Relaxed structures from a DFT study of these cases:
- (dimethylamino)trimethylsilane adsorbed on bare Cu(110)
- the reaction SiMe3(NMe2) → C5H14NSi* + H* (by C-H scission; SiMe3(NMe2) = (dimethylamino)trimethylsilane) on bare Cu(110)
- the reaction SiMe3(NMe2) → SiMe3* + NMe2* (SiMe3(NMe2) = (dimethylamino)trimethylsilane) on bare Cu(110)

They can include metastable forms and reference structures, such as a clean host or a free molecule. Learned potentials proposed many of the starting structures, and made any amorphous part.

A slab (C5Cu72H15NSi), relaxed in r2SCAN+rVV10 with the first 24 atoms held:
94
Lattice="10.07 0 0 0 10.6809 0 0 0 27.5" pbc="T T F"
Cu 1.259 1.78 6
Cu 3.776 1.78 6
Cu 6.294 1.78 6
Cu 8.811 1.78 6
Cu 1.259 5.34 6
Cu 3.776 5.34 6
Cu 6.294 5.34 6
Cu 8.811 5.34 6
Cu 1.259 8.901 6
Cu 3.776 8.901 6
Cu 6.294 8.901 6
Cu 8.811 8.901 6
Cu 0 0 7.259
Cu 2.518 0 7.259
Cu 5.035 0 7.259
Cu 7.552 0 7.259
Cu 0 3.56 7.259
Cu 2.518 3.56 7.259
Cu 5.035 3.56 7.259
Cu 7.552 3.56 7.259
Cu 0 7.121 7.259
Cu 2.518 7.121 7.259
Cu 5.035 7.121 7.259
Cu 7.552 7.121 7.259
Cu 1.259 1.781 8.518
Cu 3.777 1.78 8.522
Cu 6.298 1.772 8.521
Cu 8.807 1.772 8.522
Cu 1.258 5.34 8.519
Cu 3.778 5.341 8.519
Cu 6.295 5.341 8.521
Cu 8.811 5.34 8.52
Cu 1.259 8.901 8.516
Cu 3.777 8.901 8.52
Cu 6.299 8.909 8.523
Cu 8.807 8.909 8.52
Cu 0.001 0.001 9.757
Cu 2.519 0.001 9.759
Cu 2.518 3.563 9.759
Cu 5.037 3.557 9.758
Cu 7.551 3.555 9.759
Cu 10.068 3.556 9.759
Cu 2.518 7.117 9.758
Cu 5.038 7.125 9.758
Cu 7.553 7.125 9.758
Cu 10.068 7.125 9.759
Cu 5.037 10.68 9.756
Cu 7.554 0.001 9.852
Cu 1.264 1.794 11.072
Cu 3.773 1.793 11.078
Cu 6.298 1.771 11.084
Cu 8.804 1.776 11.089
Cu 1.261 5.34 11.073
Cu 3.775 5.342 11.073
Cu 6.288 5.341 11.069
Cu 8.812 5.341 11.067
Cu 1.263 8.889 11.067
Cu 3.773 8.886 11.074
Cu 6.3 8.909 11.088
Cu 8.804 8.907 11.083
Cu 0.026 0.004 12.174
Cu 5 0.001 12.173
Cu 2.518 3.57 12.219
Cu 5.034 3.568 12.205
Cu 7.552 3.581 12.199
Cu 10.067 3.572 12.208
Cu 2.518 7.113 12.216
Cu 5.036 7.113 12.208
Cu 7.547 7.106 12.202
Cu 10.066 7.105 12.203
Cu 2.518 10.68 12.204
Cu 7.571 10.673 12.415
H 0.205 9.009 14.098
H 10.069 1.582 14.221
H 5.83 1.549 14.317
H 5.403 9.911 14.322
N 7.335 0.081 14.542
H 7.463 2.197 14.487
H 6.677 8.746 14.672
C 6.781 1.421 14.843
H 8.966 8.092 14.842
C 6.319 9.75 14.908
C 9.677 8.906 15.009
C 9.954 1.297 15.273
Si 8.848 10.499 15.5
H 0.885 1.067 15.651
H 9.584 2.171 15.815
H 0.285 8.599 15.813
H 6.605 1.556 15.918
H 6.054 9.811 15.971
C 8.391 10.357 17.313
H 7.901 9.41 17.544
H 7.751 0.487 17.668
H 9.313 10.396 17.899

A slab (C5Cu72H15NSi), relaxed in r2SCAN+rVV10 with the first 24 atoms held:
94
Lattice="10.07 0 0 0 10.6809 0 0 0 27.5" pbc="T T F"
Cu 1.259 1.78 6
Cu 3.776 1.78 6
Cu 6.294 1.78 6
Cu 8.811 1.78 6
Cu 1.259 5.34 6
Cu 3.776 5.34 6
Cu 6.294 5.34 6
Cu 8.811 5.34 6
Cu 1.259 8.901 6
Cu 3.776 8.901 6
Cu 6.294 8.901 6
Cu 8.811 8.901 6
Cu 0 0 7.259
Cu 2.518 0 7.259
Cu 5.035 0 7.259
Cu 7.552 0 7.259
Cu 0 3.56 7.259
Cu 2.518 3.56 7.259
Cu 5.035 3.56 7.259
Cu 7.552 3.56 7.259
Cu 0 7.121 7.259
Cu 2.518 7.121 7.259
Cu 5.035 7.121 7.259
Cu 7.552 7.121 7.259
Cu 1.254 1.772 8.522
Cu 3.777 1.781 8.52
Cu 6.294 1.781 8.517
Cu 8.815 1.77 8.52
Cu 1.258 5.34 8.518
Cu 3.775 5.34 8.519
Cu 6.295 5.341 8.52
Cu 8.812 5.341 8.517
Cu 1.255 8.91 8.519
Cu 3.776 8.901 8.52
Cu 6.294 8.9 8.519
Cu 8.814 8.911 8.522
Cu 2.516 0.002 9.759
Cu 5.036 0 9.758
Cu 7.551 0.001 9.767
Cu -0.001 3.555 9.759
Cu 2.516 3.557 9.758
Cu 5.034 3.565 9.759
Cu 7.556 3.557 9.756
Cu 0 7.127 9.756
Cu 2.516 7.122 9.756
Cu 5.034 7.117 9.759
Cu 7.555 7.124 9.757
Cu 0 0.001 9.852
Cu 1.253 1.775 11.09
Cu 3.78 1.797 11.075
Cu 6.29 1.793 11.068
Cu 8.816 1.773 11.091
Cu 1.266 5.339 11.065
Cu 3.779 5.34 11.074
Cu 6.29 5.344 11.074
Cu 8.807 5.343 11.063
Cu 1.256 8.904 11.079
Cu 3.779 8.882 11.073
Cu 6.291 8.885 11.074
Cu 8.817 8.904 11.088
Cu 2.551 -0.001 12.172
Cu 0.001 3.582 12.199
Cu 2.518 3.566 12.211
Cu 5.036 3.569 12.22
Cu 7.549 3.575 12.198
Cu 0.003 7.095 12.196
Cu 2.519 7.112 12.207
Cu 5.036 7.114 12.224
Cu 7.553 7.115 12.21
Cu 5.029 10.677 12.188
Cu 7.529 10.671 12.189
Cu 10.06 0.003 12.404
H 7.154 1.14 14.131
H 0.707 8.42 14.197
H 9.906 2.795 14.294
H 2.314 10.134 14.295
H 1.846 1.156 14.542
N 0.234 10.453 14.535
H 9.092 8.714 14.639
H 7.236 10.128 14.675
C 1.636 0.128 14.842
C 0.05 9.018 14.842
C 7.424 0.485 14.97
C 9.682 2.559 15.345
Si 9.177 0.778 15.523
H 8.867 3.218 15.652
H 6.721 0.714 15.779
H 1.869 0.007 15.91
H 0.495 2.811 15.938
H 0.3 8.795 15.887
C 9.324 0.259 17.316
H 8.898 9.95 17.497
H 0.283 0.257 17.681
H 8.765 0.97 17.931

A slab (C5Cu72H15NSi), relaxed in r2SCAN+rVV10 with the first 24 atoms held:
94
Lattice="10.07 0 0 0 10.6809 0 0 0 27.5" pbc="T T F"
Cu 1.259 1.78 6
Cu 3.776 1.78 6
Cu 6.294 1.78 6
Cu 8.811 1.78 6
Cu 1.259 5.34 6
Cu 3.776 5.34 6
Cu 6.294 5.34 6
Cu 8.811 5.34 6
Cu 1.259 8.901 6
Cu 3.776 8.901 6
Cu 6.294 8.901 6
Cu 8.811 8.901 6
Cu 0 0 7.259
Cu 2.518 0 7.259
Cu 5.035 0 7.259
Cu 7.552 0 7.259
Cu 0 3.56 7.259
Cu 2.518 3.56 7.259
Cu 5.035 3.56 7.259
Cu 7.552 3.56 7.259
Cu 0 7.121 7.259
Cu 2.518 7.121 7.259
Cu 5.035 7.121 7.259
Cu 7.552 7.121 7.259
Cu 1.255 1.77 8.52
Cu 3.776 1.781 8.517
Cu 6.294 1.781 8.52
Cu 8.816 1.772 8.521
Cu 1.258 5.341 8.518
Cu 3.775 5.341 8.519
Cu 6.295 5.341 8.519
Cu 8.812 5.34 8.519
Cu 1.255 8.911 8.522
Cu 3.775 8.9 8.519
Cu 6.294 8.901 8.52
Cu 8.815 8.91 8.52
Cu 2.519 0 9.766
Cu 5.033 0 9.758
Cu 7.553 0.002 9.759
Cu 0.001 3.555 9.759
Cu 2.513 3.557 9.756
Cu 5.035 3.565 9.758
Cu 7.554 3.558 9.758
Cu -0.001 7.127 9.757
Cu 2.515 7.123 9.758
Cu 5.035 7.117 9.759
Cu 7.554 7.122 9.757
Cu 0 0.001 9.851
Cu 1.253 1.774 11.09
Cu 3.779 1.792 11.069
Cu 6.29 1.796 11.074
Cu 8.816 1.775 11.088
Cu 1.261 5.342 11.064
Cu 3.779 5.345 11.074
Cu 6.291 5.342 11.075
Cu 8.803 5.339 11.066
Cu 1.252 8.904 11.089
Cu 3.778 8.885 11.074
Cu 6.291 8.883 11.073
Cu 8.814 8.905 11.079
Cu 7.519 -0.001 12.173
Cu 2.521 3.574 12.197
Cu 5.034 3.569 12.218
Cu 7.55 3.566 12.21
Cu 10.065 3.579 12.2
Cu 2.516 7.114 12.21
Cu 5.034 7.115 12.224
Cu 7.551 7.114 12.208
Cu 10.067 7.095 12.196
Cu 2.54 10.672 12.188
Cu 5.041 10.677 12.19
Cu 0.011 0.007 12.403
H 2.964 0.966 14.12
H 9.292 8.458 14.198
H 0.492 2.832 14.259
H 7.743 10.224 14.295
H 8.268 1.229 14.54
N 9.833 10.473 14.534
H 0.916 8.694 14.638
C 8.444 0.196 14.842
C 9.969 9.033 14.842
H 2.852 10.003 14.8
C 2.671 0.381 15.006
C 0.528 2.56 15.326
Si 0.924 0.756 15.525
H 3.364 0.678 15.801
H 9.647 2.848 15.779
H 1.316 3.167 15.78
H 8.21 0.081 15.91
H 9.713 8.82 15.888
C 0.728 0.267 17.323
H 1.09 9.938 17.521
H 9.768 0.335 17.677
H 1.324 0.951 17.934

A slab (C5Cu72H15NSi), relaxed in r2SCAN+rVV10 with the first 24 atoms held:
94
Lattice="10.07 0 0 0 10.6809 0 0 0 27.5" pbc="T T F"
Cu 1.259 1.78 6
Cu 3.776 1.78 6
Cu 6.294 1.78 6
Cu 8.811 1.78 6
Cu 1.259 5.34 6
Cu 3.776 5.34 6
Cu 6.294 5.34 6
Cu 8.811 5.34 6
Cu 1.259 8.901 6
Cu 3.776 8.901 6
Cu 6.294 8.901 6
Cu 8.811 8.901 6
Cu 0 0 7.259
Cu 2.518 0 7.259
Cu 5.035 0 7.259
Cu 7.552 0 7.259
Cu 0 3.56 7.259
Cu 2.518 3.56 7.259
Cu 5.035 3.56 7.259
Cu 7.552 3.56 7.259
Cu 0 7.121 7.259
Cu 2.518 7.121 7.259
Cu 5.035 7.121 7.259
Cu 7.552 7.121 7.259
Cu 1.262 1.791 8.52
Cu 3.772 1.791 8.52
Cu 6.294 1.782 8.521
Cu 8.811 1.782 8.521
Cu 1.263 5.33 8.52
Cu 3.772 5.33 8.521
Cu 6.294 5.339 8.521
Cu 8.811 5.339 8.521
Cu 1.259 8.901 8.519
Cu 3.776 8.901 8.519
Cu 6.293 8.901 8.521
Cu 8.812 8.901 8.521
Cu 0.002 0.007 9.759
Cu 2.517 0.008 9.756
Cu 5.033 0.007 9.759
Cu 7.552 0 9.76
Cu 0 3.561 9.76
Cu 5.035 3.561 9.761
Cu 7.552 3.562 9.764
Cu 0.001 7.114 9.757
Cu 2.517 7.113 9.756
Cu 5.034 7.114 9.757
Cu 7.552 7.121 9.761
Cu 2.517 3.561 9.853
Cu 1.265 1.791 11.09
Cu 3.769 1.791 11.089
Cu 6.298 1.77 11.077
Cu 8.807 1.77 11.077
Cu 1.264 5.334 11.084
Cu 3.771 5.334 11.085
Cu 6.297 5.352 11.081
Cu 8.807 5.352 11.08
Cu 1.253 8.898 11.06
Cu 3.782 8.898 11.06
Cu 6.297 8.899 11.072
Cu 8.807 8.898 11.072
Cu 5.067 3.558 12.183
Cu 7.552 3.56 12.218
Cu 10.038 3.559 12.183
Cu 0.001 7.132 12.206
Cu 2.517 7.145 12.197
Cu 5.033 7.132 12.206
Cu 7.552 7.128 12.223
Cu 2.517 10.655 12.186
Cu 5.037 10.666 12.202
Cu 7.552 10.672 12.218
Cu 10.067 10.666 12.202
Cu 2.518 3.558 12.42
H 4.157 1.239 14.092
H 0.828 1.289 14.105
H 1.328 5.63 14.229
H 3.714 5.625 14.228
N 2.518 3.909 14.546
H 0.41 4.177 14.63
H 4.627 4.17 14.636
C 1.326 4.731 14.854
C 3.712 4.728 14.856
C 0.961 1.444 15.183
C 4.052 1.423 15.169
H 4.965 1.918 15.509
Si 2.515 2.399 15.541
H 0.062 1.938 15.559
H 1.02 0.458 15.652
H 3.996 0.45 15.666
H 1.313 5.039 15.908
H 3.722 5.039 15.909
C 2.527 2.86 17.357
H 3.421 3.414 17.649
H 1.652 3.44 17.656
H 2.516 1.937 17.943

A slab (C5Cu72H15NSi), relaxed in r2SCAN+rVV10 with the first 24 atoms held:
94
Lattice="10.07 0 0 0 10.6809 0 0 0 27.5" pbc="T T F"
Cu 1.259 1.78 6
Cu 3.776 1.78 6
Cu 6.294 1.78 6
Cu 8.811 1.78 6
Cu 1.259 5.34 6
Cu 3.776 5.34 6
Cu 6.294 5.34 6
Cu 8.811 5.34 6
Cu 1.259 8.901 6
Cu 3.776 8.901 6
Cu 6.294 8.901 6
Cu 8.811 8.901 6
Cu 0 0 7.259
Cu 2.518 0 7.259
Cu 5.035 0 7.259
Cu 7.552 0 7.259
Cu 0 3.56 7.259
Cu 2.518 3.56 7.259
Cu 5.035 3.56 7.259
Cu 7.552 3.56 7.259
Cu 0 7.121 7.259
Cu 2.518 7.121 7.259
Cu 5.035 7.121 7.259
Cu 7.552 7.121 7.259
Cu 1.259 1.78 8.519
Cu 3.777 1.78 8.519
Cu 6.293 1.78 8.522
Cu 8.81 1.781 8.52
Cu 1.259 5.34 8.515
Cu 3.776 5.341 8.52
Cu 6.294 5.341 8.523
Cu 8.811 5.34 8.519
Cu 1.259 8.901 8.514
Cu 3.776 8.9 8.518
Cu 6.294 8.9 8.526
Cu 8.811 8.9 8.519
Cu 2.519 0.002 9.773
Cu 5.035 0.001 9.763
Cu 7.552 0.002 9.764
Cu 10.068 0.002 9.763
Cu -0.001 3.559 9.761
Cu 2.518 3.56 9.76
Cu 5.036 3.561 9.764
Cu 7.551 3.561 9.764
Cu 0 7.119 9.773
Cu 2.517 7.119 9.773
Cu 5.035 7.118 9.764
Cu 7.553 7.118 9.764
Cu 1.258 1.785 11.079
Cu 3.779 1.786 11.076
Cu 6.295 1.788 11.082
Cu 8.808 1.787 11.078
Cu 1.258 5.333 11.071
Cu 3.779 5.335 11.078
Cu 6.293 5.334 11.084
Cu 8.808 5.334 11.077
Cu 1.258 8.902 11.069
Cu 3.781 8.901 11.072
Cu 6.294 8.901 11.085
Cu 8.806 8.901 11.073
Cu 2.52 0.01 12.218
Cu 5.046 0.005 12.208
Cu 7.548 0.004 12.214
Cu 10.062 0.005 12.203
Cu 0 3.559 12.217
Cu 2.517 3.56 12.215
Cu 5.033 3.559 12.225
Cu 7.553 3.561 12.224
Cu 2.522 7.114 12.218
Cu 5.04 7.118 12.213
Cu 7.544 7.117 12.212
Cu 10.065 7.117 12.215
H 2.753 9.845 14.136
H 2.54 7.185 14.213
H 9.975 7.168 14.15
H 9.422 10.025 14.426
H 2.455 0.74 14.92
C 2.631 10.357 15.108
C 0.006 7.177 15.279
C 2.391 7.194 15.334
H 9.694 0.728 15.49
C 9.647 10.317 15.463
H 0.024 6.123 15.574
H 2.38 6.142 15.637
H 3.591 10.268 15.622
H 9.165 7.641 15.656
N 1.182 7.867 15.708
H 3.275 7.677 15.753
Si 1.196 9.586 16.037
H 8.796 10.008 16.075
C 1.427 9.889 17.864
H 1.491 0.278 18.081
H 2.347 9.423 18.224
H 0.597 9.477 18.442

A slab (C5Cu72H15NSi), relaxed in r2SCAN+rVV10 with the first 24 atoms held:
94
Lattice="10.07 0 0 0 10.6809 0 0 0 27.5" pbc="T T F"
Cu 1.259 1.78 6
Cu 3.776 1.78 6
Cu 6.294 1.78 6
Cu 8.811 1.78 6
Cu 1.259 5.34 6
Cu 3.776 5.34 6
Cu 6.294 5.34 6
Cu 8.811 5.34 6
Cu 1.259 8.901 6
Cu 3.776 8.901 6
Cu 6.294 8.901 6
Cu 8.811 8.901 6
Cu 0 0 7.259
Cu 2.518 0 7.259
Cu 5.035 0 7.259
Cu 7.552 0 7.259
Cu 0 3.56 7.259
Cu 2.518 3.56 7.259
Cu 5.035 3.56 7.259
Cu 7.552 3.56 7.259
Cu 0 7.121 7.259
Cu 2.518 7.121 7.259
Cu 5.035 7.121 7.259
Cu 7.552 7.121 7.259
Cu 1.261 1.771 8.524
Cu 3.772 1.771 8.501
Cu 6.296 1.775 8.511
Cu 8.812 1.771 8.522
Cu 1.255 5.341 8.524
Cu 3.774 5.344 8.505
Cu 6.298 5.343 8.511
Cu 8.816 5.344 8.518
Cu 1.261 8.911 8.521
Cu 3.772 8.907 8.502
Cu 6.295 8.902 8.515
Cu 8.812 8.905 8.517
Cu 2.511 3.559 9.747
Cu 5.027 3.562 9.749
Cu 5.028 0.001 9.768
Cu 0.002 3.55 9.761
Cu 7.569 3.559 9.753
Cu 0 7.136 9.765
Cu 2.514 7.128 9.753
Cu 5.033 7.116 9.763
Cu 7.561 7.119 9.776
Cu 0.001 10.678 9.767
Cu 2.52 10.677 9.834
Cu 7.555 10.68 9.799
Cu 3.776 1.78 11.038
Cu 6.302 1.808 11.033
Cu 6.303 5.322 11.033
Cu 3.777 5.352 11.049
Cu 3.792 8.89 11.049
Cu 6.297 8.887 11.024
Cu 1.266 1.759 11.094
Cu 8.806 1.764 11.09
Cu 1.246 5.345 11.068
Cu 8.814 5.356 11.076
Cu 1.267 8.917 11.084
Cu 8.79 8.902 11.093
Cu 5.095 0.014 12.207
Cu 0 3.556 12.206
Cu 2.505 3.579 12.173
Cu 5.032 3.576 12.181
Cu 7.565 3.569 12.196
Cu 2.524 7.104 12.18
Cu 10.062 7.132 12.205
Cu 10.044 10.672 12.202
Cu 2.585 0.002 12.348
Cu 7.498 0.007 12.322
Cu 5.065 7.091 12.255
Cu 7.52 7.104 12.285
H 6.273 7.192 13.358
H 3.867 2.743 14.05
C 6.021 10.584 13.985
H 6.822 0.575 14.347
H 1.968 8.665 14.343
H 6.264 9.563 14.296
H 3.737 8.563 14.369
N 2.96 10.536 14.415
H 0.887 0.091 14.745
H 1.8 1.604 14.731
C 2.875 9.102 14.774
C 4.433 2.393 14.927
H 5.434 2.836 14.87
Si 4.567 0.531 14.965
C 1.827 0.563 15.053
H 3.94 2.795 15.815
H 2.846 8.966 15.862
H 1.887 0.519 16.149
C 4.782 0.01 16.757
H 5.001 9.626 16.852
H 5.636 0.555 17.17
H 3.917 0.241 17.383

A slab (C5Cu72H15NSi), relaxed in r2SCAN+rVV10 with the first 24 atoms held:
94
Lattice="10.07 0 0 0 10.6809 0 0 0 27.5" pbc="T T F"
Cu 1.259 1.78 6
Cu 3.776 1.78 6
Cu 6.294 1.78 6
Cu 8.811 1.78 6
Cu 1.259 5.34 6
Cu 3.776 5.34 6
Cu 6.294 5.34 6
Cu 8.811 5.34 6
Cu 1.259 8.901 6
Cu 3.776 8.901 6
Cu 6.294 8.901 6
Cu 8.811 8.901 6
Cu 0 0 7.259
Cu 2.518 0 7.259
Cu 5.035 0 7.259
Cu 7.552 0 7.259
Cu 0 3.56 7.259
Cu 2.518 3.56 7.259
Cu 5.035 3.56 7.259
Cu 7.552 3.56 7.259
Cu 0 7.121 7.259
Cu 2.518 7.121 7.259
Cu 5.035 7.121 7.259
Cu 7.552 7.121 7.259
Cu 1.262 1.78 8.52
Cu 3.778 1.78 8.522
Cu 6.292 1.78 8.524
Cu 8.809 1.78 8.515
Cu 1.258 5.344 8.507
Cu 3.777 5.345 8.525
Cu 6.293 5.349 8.514
Cu 8.811 5.352 8.51
Cu 1.258 8.897 8.508
Cu 3.777 8.896 8.526
Cu 6.293 8.892 8.514
Cu 8.811 8.89 8.511
Cu 0.001 3.56 9.75
Cu 0.001 0 9.751
Cu 2.518 3.565 9.762
Cu 5.039 3.566 9.763
Cu 7.548 3.567 9.753
Cu 0.009 7.121 9.807
Cu 2.513 7.12 9.759
Cu 5.035 7.121 9.786
Cu 7.546 7.121 9.811
Cu 2.518 10.676 9.764
Cu 5.039 10.674 9.763
Cu 7.549 10.676 9.754
Cu 8.812 5.331 11.025
Cu 8.812 8.908 11.03
Cu 1.262 1.781 11.067
Cu 3.78 1.782 11.075
Cu 6.293 1.782 11.071
Cu 8.808 1.781 11.065
Cu 3.781 5.324 11.067
Cu 1.258 5.354 11.067
Cu 6.293 5.37 11.091
Cu 1.255 8.888 11.066
Cu 3.779 8.917 11.069
Cu 6.296 8.873 11.088
Cu 0 0.009 12.187
Cu 2.514 0.014 12.21
Cu 5.044 0.008 12.206
Cu 7.551 0.004 12.193
Cu 0.002 3.552 12.188
Cu 2.514 3.552 12.209
Cu 5.042 3.557 12.21
Cu 7.55 3.558 12.192
Cu 2.554 7.12 12.225
Cu 0.023 7.117 12.328
Cu 4.975 7.124 12.288
Cu 7.563 7.119 12.336
N 8.839 7.093 13.846
H 8.865 4.993 14.065
H 8.865 9.187 14.124
Si 3.556 7.258 14.372
C 8.852 5.897 14.685
C 8.857 8.266 14.719
H 1.664 8.896 14.654
H 3.238 9.693 14.684
H 1.808 5.51 14.807
H 5.969 6.566 14.771
H 5.801 8.329 14.758
H 3.433 4.835 14.877
C 2.689 8.805 15.018
C 5.318 7.395 15.056
C 2.825 5.704 15.151
H 7.966 5.854 15.334
H 9.736 5.879 15.337
H 7.975 8.287 15.372
H 9.745 8.264 15.365
H 2.673 8.806 16.114
H 2.816 5.789 16.243
H 5.232 7.392 16.151
